Relaxed point defects in VPO5 (Cc)

Each is one defect in a periodic cell, named by the atoms that it adds and removes. Nearby atoms may have rearranged, and its site needn't be the most stable one. Unless it was free, the lattice is the bulk crystal's, which may come from another functional.

Pb in place of one P atom (O50P9PbV10, charge -1), loosely relaxed in r2SCAN:
70
Lattice="-3.2408 6.9433 6.4873 6.8614 3.4717 -6.4663 -4.0002 6.9433 -6.5293" pbc="T T T"
O 0.733 10.434 -10.54
V 1.206 8.763 -9.789
O -0.476 8.679 -8.962
O 2.091 9.275 -8.557
O 0.714 11.562 -7.74
O 2.758 6.968 -7.325
O -1.152 10.225 -7.061
V 3.255 8.644 -6.608
V -0.394 11.891 -6.402
O 0.044 13.747 -6.295
O -0.163 6.977 -6.143
O 1.543 8.762 -5.858
O 5.184 5.219 -5.753
O -2.13 12.2 -5.77
O -3.039 8.048 -5.454
O 4.062 8.138 -5.334
P -3.21 11.309 -5.154
P 0.466 14.71 -5.154
P 4.112 4.363 -5.105
P 0.523 7.887 -5.124
O 0.392 11.454 -5.067
O 0.489 4.721 -4.981
O -0.727 15.526 -4.682
O 3.085 5.321 -4.533
O -0.48 8.857 -4.519
O 1.214 7.078 -4.009
O -2.633 10.446 -4.025
O 1.052 13.914 -3.987
O 5.207 6.989 -3.365
V -1.918 8.804 -3.309
V 1.734 5.44 -3.209
V 1.554 12.259 -3.224
O -1.405 6.981 -3.103
O -1.858 13.884 -2.96
O 2.018 3.612 -2.929
O -3.524 8.195 -2.904
O 1.767 10.445 -2.933
O 3.417 8.645 -2.549
O -0.192 12.098 -2.528
O 0.06 5.182 -2.368
O -4.868 12.544 -2
O -1.314 2.383 -1.94
O 2.531 5.986 -1.938
P -1.048 6.118 -1.901
Pb -4.777 9.426 -1.895
O -1.323 9.356 -1.915
P 2.408 9.54 -1.86
P -1.197 13.025 -1.859
P 2.428 2.619 -1.832
O 1.229 1.722 -1.531
O -2.233 5.28 -1.441
O 1.328 8.653 -1.258
O -2.241 12.152 -1.199
O 3.079 10.376 -0.775
O -0.566 6.964 -0.714
O -3.887 10.35 -0.34
V 0.021 1.632 -0.094
V -0.052 8.597 0.04
O -3.42 7.027 0.201
V -3.565 12.017 0.166
O 0.186 3.467 0.27
O 0.205 10.427 0.304
O -1.766 8.784 0.772
O -5.358 12.214 0.765
O 0.726 8.074 1.339
P -2.82 7.85 1.368
O -0.255 5.329 1.904
O -3.896 8.729 1.985
O -2.199 6.961 2.431
V -1.689 5.279 3.174

Pb in place of one P atom (O50P9PbV10, charge +1), loosely relaxed in r2SCAN:
70
Lattice="-3.2408 6.9433 6.4873 6.8614 3.4717 -6.4663 -4.0002 6.9433 -6.5293" pbc="T T T"
O 2.696 8.82 -10.847
O 0.7 10.481 -10.476
V 1.238 8.91 -9.662
O -0.496 8.693 -9.021
O 0.79 12.944 -8.369
O 1.957 9.571 -8.333
Pb 2.419 11.813 -7.503
O -1.047 10.566 -7.438
O 2.837 6.814 -7.234
V -0.769 12.421 -6.898
V 3.305 8.417 -6.512
O -0.162 6.946 -6.201
O 0.669 11.829 -6.206
O -0.475 14.138 -6.235
O 1.618 8.669 -5.807
O 5.205 5.214 -5.725
O -2.16 12.243 -5.746
O -3.043 7.954 -5.381
P 0.478 7.837 -5.168
O 4.141 7.974 -5.231
P 4.107 4.372 -5.103
P -3.13 11.216 -5.087
P 0.379 14.818 -5.13
O 0.485 4.706 -5.008
O 3.033 5.312 -4.573
O -0.461 8.834 -4.535
O 0.984 13.776 -4.191
O -2.341 10.46 -4.05
O 1.131 6.993 -4.02
V 1.551 5.343 -3.392
V -1.873 8.822 -3.23
V 1.574 12.298 -3.203
O 1.873 3.514 -3.143
O 4.947 6.685 -3.028
O -1.477 6.981 -3.018
O -3.557 8.448 -2.891
O 1.757 10.485 -2.915
O -1.76 14.048 -2.837
O 3.366 8.622 -2.582
O -0.203 12.117 -2.614
O -0.063 5.083 -2.439
P 2.398 2.677 -1.965
O 2.347 5.862 -1.97
O -1.347 2.484 -1.932
P -1.067 6.083 -1.864
P 2.4 9.548 -1.867
O -4.948 12.369 -1.86
P -1.185 13.007 -1.86
O -1.26 9.297 -1.819
O 1.301 1.766 -1.439
O -2.284 5.285 -1.362
O 1.326 8.65 -1.277
O -2.259 12.138 -1.269
O 3.107 10.364 -0.787
O -0.48 6.865 -0.682
O -3.828 10.297 -0.416
V 0.065 1.574 -0.035
V 0.031 8.547 0.07
V -3.594 11.889 0.087
O 0.297 3.402 0.318
O -3.369 6.974 0.337
O 0.248 10.388 0.327
O -5.366 12.17 0.723
O -1.675 8.689 0.858
O 0.882 8.065 1.339
P -2.697 7.794 1.543
O -0.262 5.042 2.096
O -3.809 8.692 2.063
O -2.102 6.855 2.544
V -1.709 5.068 3.313

Pb in place of one P atom (O50P9PbV10, charge +3, atomic moments summing to 1.7 μB), loosely relaxed in r2SCAN:
70
Lattice="-3.2408 6.9433 6.4873 6.8614 3.4717 -6.4663 -4.0002 6.9433 -6.5293" pbc="T T T"
O 0.763 10.413 -10.557
V 1.264 8.717 -9.773
O -0.431 8.632 -8.994
O 2.153 9.23 -8.544
O 1.675 11.761 -8.496
P -1.447 9.568 -8.358
O 1.45 11.76 -7.295
O 2.699 6.956 -7.206
O -0.808 10.393 -7.231
V 3.295 8.602 -6.507
V -0.559 12.071 -6.41
O 0.005 13.814 -6.286
O 0.002 6.922 -6.074
O -2.31 12.344 -6.11
O 5.168 5.218 -5.798
O 1.554 8.847 -5.751
P -3.373 11.505 -5.368
O -3.221 8.06 -5.202
O 3.976 8.087 -5.162
P 4.116 4.321 -5.109
P 0.477 14.718 -5.113
P 0.677 7.843 -5.049
O 0.044 11.555 -5.028
O 0.423 4.645 -4.755
O -0.698 15.567 -4.664
O 3.069 5.273 -4.56
O -0.5 8.692 -4.415
O -2.613 10.798 -4.218
O 1.061 13.908 -3.957
O 1.327 7.081 -3.904
V -2.05 8.015 -3.899
O -5.41 10.546 -3.381
O -1.63 6.446 -3.258
V 1.858 5.388 -3.158
V 1.642 12.269 -3.21
O 1.828 10.451 -2.952
O -1.764 13.839 -2.964
O 1.968 3.536 -2.912
O 3.457 8.613 -2.464
O -2.515 8.756 -2.509
Pb -3.576 10.669 -2.367
O -0.048 12.111 -2.401
O 0.239 5.263 -2.178
O -4.766 12.748 -2.173
O -1.074 2.309 -1.962
O 2.856 5.796 -1.961
P 2.412 9.529 -1.862
P -1.039 5.986 -1.839
P -1.115 13.028 -1.822
O 1.444 1.737 -1.23
O -2.082 5.073 -1.242
O 1.322 8.687 -1.246
O -2.198 12.089 -1.226
O -0.768 7.202 -0.983
O 3.115 10.437 -0.8
O -3.854 10.446 -0.377
V -0.064 1.663 -0.161
V -0.06 8.594 0.068
O 0.152 3.458 0.196
O -3.32 6.945 0.165
O 0.207 10.401 0.292
V -3.556 12.023 0.382
O -1.78 8.799 0.774
O -5.335 12.227 0.806
P -2.852 7.86 1.327
O 0.721 7.991 1.312
O -0.453 5.485 1.623
O -4.039 8.697 1.808
O -2.326 7.026 2.485
V -1.76 5.335 3.136

Pb in place of one P atom (O50P9PbV10, atomic moments summing to 0.9 μB), loosely relaxed in r2SCAN:
70
Lattice="-3.2408 6.9433 6.4873 6.8614 3.4717 -6.4663 -4.0002 6.9433 -6.5293" pbc="T T T"
O 2.711 8.835 -10.821
O 0.697 10.481 -10.458
V 1.216 8.859 -9.68
O -0.518 8.679 -9.039
O 1.954 9.448 -8.342
O 0.743 12.981 -8.261
O -1.029 10.57 -7.459
O 2.828 6.824 -7.262
V -0.719 12.458 -6.881
V 3.338 8.393 -6.458
O -0.146 6.975 -6.234
O -0.469 14.182 -6.206
O 0.584 11.828 -6.081
O 1.642 8.666 -5.793
O -2.228 12.306 -5.825
O 5.212 5.199 -5.717
O -3.013 7.945 -5.432
P 0.483 7.84 -5.176
O 4.159 7.878 -5.191
P 4.111 4.364 -5.087
P -3.106 11.251 -5.111
P 0.397 14.851 -5.112
O 0.492 4.711 -5.023
O 3.036 5.31 -4.582
O -0.458 8.834 -4.547
O 1.019 13.8 -4.184
O -2.232 10.537 -4.114
O 1.12 6.998 -4.027
V 1.549 5.346 -3.391
V -1.897 8.862 -3.26
O 1.861 3.508 -3.16
V 1.589 12.302 -3.223
O -1.555 6.996 -2.998
O -3.579 8.604 -3.046
O 4.86 6.682 -2.947
O 1.753 10.487 -2.933
O -1.783 13.992 -2.882
O 3.353 8.625 -2.583
O -0.181 12.114 -2.623
O -0.099 5.095 -2.471
P 2.399 2.691 -1.976
O 2.306 5.873 -2.002
O -1.329 2.478 -1.946
P -1.092 6.086 -1.873
P 2.389 9.555 -1.879
P -1.178 12.994 -1.874
O -1.33 9.3 -1.805
O -4.949 12.353 -1.839
O 1.29 1.79 -1.45
O -2.276 5.258 -1.34
O 1.303 8.664 -1.298
O -2.241 12.119 -1.281
Pb -4.37 8.302 -1.095
O 3.093 10.372 -0.801
O -0.486 6.875 -0.702
O -3.863 10.338 -0.422
V 0.066 1.586 -0.047
V 0.022 8.547 0.061
V -3.592 11.9 0.075
O 0.292 3.406 0.329
O 0.247 10.381 0.337
O -3.271 6.836 0.448
O -5.354 12.212 0.75
O -1.662 8.65 0.889
O 0.893 8.06 1.317
P -2.664 7.736 1.585
O -0.259 5.011 2.127
O -3.796 8.648 2.053
O -2.051 6.872 2.648
V -1.706 5.051 3.331

Pb in place of one P atom (O50P9PbV10, charge +2, atomic moments summing to 0.8 μB), loosely relaxed in r2SCAN:
70
Lattice="-3.2408 6.9433 6.4873 6.8614 3.4717 -6.4663 -4.0002 6.9433 -6.5293" pbc="T T T"
O 2.621 8.749 -10.887
O 0.659 10.432 -10.425
V 1.207 8.822 -9.651
O -0.52 8.63 -8.956
O 0.974 13.352 -8.631
O 1.963 9.454 -8.333
Pb 2.329 11.76 -7.636
O -1.175 10.44 -7.306
O 2.847 6.817 -7.234
V -0.923 12.332 -6.912
V 3.298 8.44 -6.533
O 0.681 11.779 -6.41
O -0.485 14.066 -6.292
O -0.179 6.923 -6.095
O 1.618 8.655 -5.781
O -2.211 12.219 -5.69
O 5.231 5.181 -5.647
O -2.978 7.969 -5.378
O 4.147 8.054 -5.246
P 0.312 14.741 -5.158
P 4.125 4.326 -5.071
P 0.497 7.841 -5.106
P -3.203 11.202 -5.066
O 0.452 4.69 -4.962
O 3.04 5.277 -4.547
O -0.425 8.855 -4.455
O 0.902 13.719 -4.189
O 1.166 6.962 -3.983
O -2.481 10.428 -3.991
V 1.458 5.217 -3.548
O -5.474 10.371 -3.284
V -1.883 8.792 -3.234
V 1.552 12.274 -3.183
O 1.885 3.468 -3.097
O -1.412 6.959 -3.04
O -3.573 8.288 -2.927
O 1.841 10.47 -2.915
O -1.794 13.961 -2.834
O 3.473 8.637 -2.564
O -0.211 12.051 -2.557
O 0.033 5.115 -2.341
O -1.372 2.487 -1.926
P 2.362 2.6 -1.91
O 2.524 5.738 -1.938
O -4.854 12.657 -1.897
P -1.05 6.092 -1.848
O -1.291 9.293 -1.831
P 2.44 9.522 -1.846
P -1.183 12.971 -1.825
O 1.213 1.708 -1.466
O -2.268 5.286 -1.38
O 1.348 8.613 -1.303
O -2.252 12.123 -1.177
O -0.511 6.889 -0.654
O 3.095 10.323 -0.725
O -3.893 10.322 -0.429
V 0.061 1.547 0
V 0.033 8.553 0.053
V -3.674 11.902 0.06
O 0.22 3.393 0.345
O -3.382 7.03 0.297
O 0.282 10.387 0.315
O -5.405 12.121 0.733
O -1.699 8.791 0.803
O 0.83 8.057 1.349
P -2.749 7.915 1.454
O -3.86 8.77 2.014
O -0.272 5.169 2.06
O -2.119 7.028 2.516
V -1.653 5.419 3.275
